Relaxed structures: Cmcm InBr(111) on Immm CsS(011)

3 cells of InBr(111) on 4 of CsS(011), with [10-1] along [11-1]; the film is strained by +0.0% and −2.3% in the plane and +1.0% along its normal. The learned potential PET-MAD placed the film on the substrate, for up to three pairs of terminations. DFT then relaxed up to 6 Å on each side of the interface, with the rest of the substrate held and the rest of the film rigid, and the same atoms of each slab alone.

The interface (48 Br, 32 Cs, 48 In and 32 S atoms), relaxed in r2SCAN+rVV10:
160
Lattice="2.5659 5.7597 0 -17.9611 5.7597 0 0 0 60.48" pbc="T T F"
Cs -5.136 2.55 7.797
Cs -0.004 2.55 7.797
Cs -12.833 8.31 7.797
Cs -7.702 8.31 7.797
S -15.402 6.061 8.3
S -10.271 6.061 8.3
S -5.139 6.061 8.3
S -0.007 6.061 8.3
S -2.573 1.634 9.946
S -15.402 7.394 9.946
S -10.27 7.394 9.946
S -5.139 7.394 9.946
Cs -12.837 5.11 10.448
Cs -7.705 5.11 10.448
Cs -2.573 5.11 10.448
Cs -15.402 10.87 10.448
Cs -2.566 1.47 13.443
Cs -15.395 7.229 13.443
Cs -10.264 7.229 13.443
Cs -5.132 7.229 13.443
S -12.829 4.945 13.963
S -7.698 4.945 13.963
S -2.566 4.945 13.963
S -15.395 10.705 13.963
S 0 0.525 15.587
S -12.829 6.285 15.587
S -7.698 6.285 15.587
S -2.566 6.285 15.587
Cs -10.264 4.001 16.107
Cs -5.132 4.001 16.107
Cs 0 4.001 16.107
Cs -12.829 9.761 16.107
Cs 0 0.376 19.098
Cs -12.829 6.135 19.098
Cs -7.698 6.135 19.098
Cs -2.566 6.135 19.098
S -10.263 3.851 19.618
S -5.132 3.851 19.618
S 0 3.851 19.618
S -12.829 9.611 19.618
S -15.395 5.191 21.242
S -10.264 5.191 21.242
S -5.132 5.191 21.242
S 0 5.191 21.242
Cs -7.698 2.907 21.762
Cs -2.566 2.907 21.762
Cs -15.395 8.667 21.762
Cs -10.264 8.667 21.762
Cs -0.039 4.93 24.766
Cs -5.176 5.029 24.767
Cs -10.211 5.066 24.762
Cs -12.809 10.671 24.772
S -7.73 2.731 25.165
S -15.394 8.389 25.198
S -2.642 2.723 25.269
S -10.196 8.529 25.318
S -7.706 4.051 26.812
S -15.498 9.609 26.918
Cs -0.055 1.481 26.988
S -2.508 3.943 26.989
S -12.766 4.128 26.951
Cs -5.203 1.784 27.313
Cs -7.594 7.54 27.474
Cs -12.805 7.636 27.536
In 1.123 3.415 29.71
In -12.342 4.46 29.666
In -2.313 2.912 29.831
Br -10.396 7.363 30.15
Br -17.817 5.763 30.164
In -4.765 6.62 30.197
Br -5.223 3.65 30.318
Br -1.844 5.7 30.533
Br -9.623 3.596 30.741
Br -14.53 7.65 30.732
In -7.936 6.032 31.099
In -12.661 10.444 31.151
In -1.352 0.766 32.814
Br 0.479 3.199 33.101
In -6.416 4.031 33.149
Br -4.723 6.775 33.133
In -11.717 7.936 33.054
Br -12.431 4.948 33.235
In -1.921 5.689 33.806
Br -8.989 6.859 33.792
Br -14.075 10.953 33.786
Br -3.812 3.069 33.904
In -9.775 3.762 33.922
In -14.906 7.842 34.017
In -0.799 3.59 36.178
In -13.629 5.51 36.178
In -5.931 7.43 36.178
Br -1.566 0.509 36.322
Br -6.697 4.348 36.322
Br -11.829 8.188 36.322
Br -10.964 4.402 36.947
Br -3.267 6.322 36.947
Br -16.096 8.241 36.947
In -4.036 3.244 37.094
In -9.168 7.084 37.094
In -14.3 10.924 37.094
In -2.833 0.994 39.301
In -7.964 4.833 39.301
In -13.096 8.673 39.301
Br -1.033 3.672 39.445
Br -13.863 5.592 39.445
Br -6.165 7.511 39.445
Br -5.3 3.725 40.07
Br 2.398 5.645 40.07
Br -10.432 7.565 40.07
In -11.201 4.487 40.217
In -3.503 6.407 40.217
In -16.333 8.327 40.217
In -2.3 4.157 42.424
In -15.13 6.077 42.424
In -7.432 7.997 42.424
Br -3.066 1.075 42.568
Br -8.198 4.915 42.568
Br -13.33 8.755 42.568
Br 0.364 3.048 43.193
Br -12.465 4.968 43.193
Br -4.768 6.888 43.193
In -5.537 3.81 43.34
In 2.161 5.73 43.34
In -10.669 7.65 43.34
In -4.333 1.56 45.547
In -9.465 5.4 45.547
In -14.597 9.24 45.547
Br -2.534 4.238 45.691
Br -15.363 6.158 45.691
Br -7.666 8.078 45.691
Br -6.801 4.291 46.316
Br 0.897 6.211 46.316
Br -11.933 8.131 46.316
In 0.127 3.134 46.463
In -12.702 5.053 46.463
In -5.004 6.973 46.463
In -3.785 4.822 48.753
In -16.615 6.742 48.753
In -8.917 8.662 48.753
Br -4.541 1.694 48.851
Br -9.672 5.534 48.851
Br -14.804 9.374 48.851
Br -1.087 3.675 49.554
In -7.002 4.429 49.627
Br -13.916 5.595 49.554
In 0.696 6.349 49.627
Br -6.219 7.515 49.554
In -12.133 8.269 49.627
In -5.633 2.255 51.748
In -10.765 6.095 51.748
In -15.896 9.935 51.748
Br -3.939 5.002 51.885
Br -16.769 6.922 51.885
Br -9.071 8.842 51.885
Br -3.02 1.193 52.471
Br -8.152 5.032 52.471
Br -13.283 8.872 52.471
In -1.309 3.731 52.683
In -14.138 5.651 52.683
In -6.441 7.57 52.683

The strained slab of Cmcm InBr(111) alone (48 Br and 48 In atoms), relaxed in r2SCAN+rVV10:
96
Lattice="2.5659 5.7597 0 -17.9611 5.7597 0 0 0 35.84" pbc="T T F"
In 0.664 3.016 6.57
In -12.163 4.933 6.562
In -4.469 6.865 6.569
Br -5.324 3.652 6.776
Br 2.373 5.569 6.775
Br -10.457 7.492 6.772
Br -9.535 3.683 7.356
Br -1.844 5.598 7.36
Br -14.671 7.516 7.36
In -2.708 2.568 7.492
In -7.841 6.405 7.489
In -12.97 10.258 7.493
In -6.479 4.228 9.615
In 1.219 6.147 9.612
In -11.609 8.063 9.604
Br 0.43 3.067 9.684
Br -12.402 4.98 9.681
Br -4.702 6.905 9.686
Br -3.816 3.126 10.382
Br -8.946 6.962 10.386
Br -14.078 10.806 10.385
In -9.706 3.842 10.488
In -2.006 5.764 10.489
In -14.832 7.687 10.489
In -0.799 3.59 12.773
In -13.629 5.51 12.773
In -5.931 7.43 12.773
Br -1.566 0.509 12.917
Br -6.697 4.348 12.917
Br -11.829 8.188 12.917
Br -10.964 4.402 13.542
Br -3.267 6.322 13.542
Br -16.096 8.241 13.542
In -4.036 3.244 13.689
In -9.168 7.084 13.689
In -14.3 10.924 13.689
In -2.833 0.994 15.896
In -7.964 4.833 15.896
In -13.096 8.673 15.896
Br -1.033 3.672 16.04
Br -13.863 5.592 16.04
Br -6.165 7.511 16.04
Br -5.3 3.725 16.665
Br 2.398 5.645 16.665
Br -10.432 7.565 16.665
In -11.201 4.487 16.812
In -3.503 6.407 16.812
In -16.333 8.327 16.812
In -2.3 4.157 19.019
In -15.13 6.077 19.019
In -7.432 7.997 19.019
Br -3.066 1.075 19.163
Br -8.198 4.915 19.163
Br -13.33 8.755 19.163
Br 0.364 3.048 19.788
Br -12.465 4.968 19.788
Br -4.768 6.888 19.788
In -5.537 3.81 19.935
In 2.161 5.73 19.935
In -10.669 7.65 19.935
In -4.333 1.56 22.142
In -9.465 5.4 22.142
In -14.597 9.24 22.142
Br -2.534 4.238 22.286
Br -15.363 6.158 22.286
Br -7.666 8.078 22.286
Br -6.801 4.291 22.911
Br 0.897 6.211 22.911
Br -11.933 8.131 22.911
In 0.127 3.134 23.058
In -12.702 5.053 23.058
In -5.004 6.973 23.058
In -3.785 4.822 25.348
In -16.615 6.742 25.348
In -8.917 8.662 25.348
Br -4.541 1.694 25.446
Br -9.672 5.534 25.446
Br -14.804 9.374 25.446
Br -1.087 3.675 26.149
Br -13.916 5.595 26.149
Br -6.219 7.515 26.149
In -7.002 4.429 26.222
In 0.696 6.349 26.222
In -12.133 8.269 26.222
In -5.633 2.255 28.343
In -10.765 6.095 28.343
In -15.896 9.935 28.343
Br -3.939 5.002 28.48
Br -16.769 6.922 28.48
Br -9.071 8.842 28.48
Br -3.02 1.193 29.066
Br -8.152 5.032 29.066
Br -13.283 8.872 29.066
In -1.309 3.731 29.278
In -14.138 5.651 29.278
In -6.441 7.57 29.278
